Relaxed point defects in Re2RhPt8 (C2/m)

Each is one defect in a periodic cell, named by the atoms that it adds and removes. Nearby atoms may have rearranged, and its site needn't be the most stable one. Unless it was free, the lattice is the bulk crystal's, which may come from another functional.

One interstitial Ne atom (NePt48Re12Rh6), relaxed in r2SCAN with the lattice free:
67
Lattice="-5.5102 -5.8433 -6.0708 5.5102 -5.8433 6.0708 -14.2257 0 -0.003" pbc="T T T"
Pt -8.194 -5.828 -5.579
Pt -10.938 -5.834 -4.889
Pt -13.788 -5.848 -4.466
Re -9.374 -7.797 -3.778
Re -16.469 -5.884 -3.754
Re -9.424 -3.897 -3.741
Pt -12.005 -7.719 -3.36
Pt -4.917 -5.802 -3.332
Pt -12.042 -3.897 -3.318
Pt -14.833 -3.897 -2.812
Pt -14.812 -7.835 -2.748
Pt -7.724 -5.919 -2.721
Re -3.26 -7.752 -2.327
Re -10.355 -5.84 -2.305
Re -3.247 -3.897 -2.24
Pt -12.859 -9.74 -1.919
Pt -13.046 -5.79 -1.658
Pt -13.046 -2.004 -1.658
Pt -5.941 -7.79 -1.616
Pt -5.949 -3.897 -1.565
Pt -1.933 -9.74 -1.299
Pt -8.791 -7.803 -1.193
Pt -1.67 -5.815 -1.208
Pt -8.77 -3.897 -1.179
Pt -1.67 -1.979 -1.208
Pt -11.534 -7.809 -0.503
Pt -4.35 -5.864 -0.496
Pt -11.459 -3.897 -0.507
Pt -4.35 -1.93 -0.496
Pt -4.431 -9.74 -0.436
Ne -14.223 -9.74 -0.005
Rh -7.109 -9.74 -0.006
Rh -14.221 -7.447 -0.007
Rh -7.109 -5.866 -0.006
Rh -14.222 -3.897 -0.007
Rh -7.109 -1.928 -0.006
Rh -14.221 -0.347 -0.007
Pt -9.785 -9.74 0.424
Pt -2.684 -7.809 0.492
Pt -9.869 -5.864 0.485
Pt -2.76 -3.897 0.496
Pt -9.869 -1.93 0.485
Pt -5.428 -7.804 1.182
Pt -12.548 -5.815 1.198
Pt -5.45 -3.897 1.169
Pt -12.548 -1.979 1.198
Pt -12.283 -9.74 1.288
Pt -8.278 -7.789 1.605
Pt -1.173 -5.79 1.647
Pt -8.269 -3.897 1.555
Pt -1.173 -2.004 1.647
Pt -1.361 -9.74 1.911
Re -10.97 -3.897 2.23
Re -10.959 -7.754 2.317
Re -3.864 -5.84 2.293
Pt 0.593 -7.835 2.739
Pt -6.495 -5.918 2.71
Pt 0.614 -3.897 2.8
Pt -9.302 -5.803 3.322
Pt -2.177 -3.897 3.307
Pt -2.214 -7.718 3.35
Re 2.25 -5.885 3.744
Re -4.796 -3.897 3.73
Re -4.844 -7.798 3.766
Pt -0.43 -5.848 4.454
Pt -3.281 -5.834 4.878
Pt -6.024 -5.828 5.568
